Relaxed surfaces of NiPd (P4/mmm)

Miller indices refer to the conventional cell with roughly a = 2.7 Å, c = 3.5 Å. A slab's termination, or an adsorbate's site, needn't be the most stable one. Unless it was free, the lattice is the bulk crystal's, which may come from another functional.

A (101) slab (7 Ni and 7 Pd atoms, net moment 7.6 μB), relaxed in PBEsol:
14
Lattice="2.6624 0 0 0 4.4443 0 0 0 27.0709" pbc="T T F"
Pd 1.331 2.22 7.104
Ni 0 4.406 7.24
Ni 0 2.871 9.237
Pd 1.331 0.663 9.3
Ni 0 1.238 11.422
Pd 1.331 3.458 11.389
Pd 1.331 1.882 13.535
Ni 0 4.104 13.535
Ni 0 2.525 15.648
Pd 1.331 0.305 15.682
Ni 0 0.892 17.834
Pd 1.331 3.1 17.771
Ni 0 3.802 19.831
Pd 1.331 1.543 19.967

A (110) slab (7 Ni and 7 Pd atoms, net moment 7.8 μB), relaxed in PBEsol:
14
Lattice="3.5586 0 0 0 3.7652 0 0 0 25.5757" pbc="T T F"
Pd 1.779 1.883 7.101
Ni 0 0 7.286
Pd 1.779 0 9.025
Ni 0 1.883 8.99
Ni 0 0 10.902
Pd 1.779 1.883 10.903
Pd 1.779 0 12.788
Ni 0 1.883 12.788
Ni 0 0 14.674
Pd 1.779 1.883 14.673
Pd 1.779 0 16.551
Ni 0 1.883 16.585
Ni 0 0 18.289
Pd 1.779 1.883 18.475

A (100) slab (12 Ni and 12 Pd atoms, net moment 12.9 μB), relaxed in PBEsol:
24
Lattice="2.6624 0 0 0 7.1172 0 0 0 30.2545" pbc="T T F"
Ni 0 0 7.46
Pd 1.331 1.917 8.436
Pd 1.331 5.2 8.436
Ni 0 0 9.773
Ni 0 3.559 9.889
Pd 1.331 1.751 11.134
Pd 1.331 5.366 11.134
Ni 0 0 12.483
Ni 0 3.559 12.456
Pd 1.331 1.782 13.797
Pd 1.331 5.335 13.797
Ni 0 0 15.132
Ni 0 3.559 15.123
Pd 1.331 1.777 16.457
Pd 1.331 5.34 16.457
Ni 0 0 17.799
Ni 0 3.559 17.772
Pd 1.331 1.808 19.121
Pd 1.331 5.309 19.121
Ni 0 0 20.365
Ni 0 3.559 20.482
Pd 1.331 1.642 21.819
Pd 1.331 5.475 21.819
Ni 0 3.559 22.794

A (201) slab (18 Ni and 18 Pd atoms, net moment 19.9 μB), relaxed in PBEsol:
36
Lattice="2.6624 0 0 0 15.1977 0 0 0 25.5014" pbc="T T F"
Pd 1.331 1.26 7.291
Ni 0 6.455 7.915
Ni 0 14.332 7.93
Pd 1.331 4.352 8.28
Pd 1.331 12.211 8.366
Ni 0 10.052 9.04
Ni 0 2.37 9.155
Pd 1.331 7.933 9.449
Pd 1.331 0.295 9.773
Ni 0 5.687 10.128
Ni 0 13.336 10.304
Pd 1.331 3.6 10.934
Pd 1.331 11.213 10.862
Ni 0 9.039 11.406
Ni 0 1.494 11.658
Pd 1.331 6.882 11.989
Pd 1.331 14.543 12.198
Ni 0 4.8 12.751
Ni 0 12.399 12.751
Pd 1.331 10.256 13.304
Pd 1.331 2.719 13.513
Ni 0 8.106 13.843
Ni 0 0.562 14.095
Pd 1.331 6 14.568
Pd 1.331 13.585 14.639
Ni 0 11.462 15.198
Ni 0 3.914 15.374
Pd 1.331 9.306 15.728
Pd 1.331 1.668 16.052
Ni 0 7.231 16.346
Ni 0 14.746 16.462
Pd 1.331 12.587 17.135
Pd 1.331 5.249 17.222
Ni 0 3.145 17.586
Ni 0 10.466 17.571
Pd 1.331 8.341 18.21
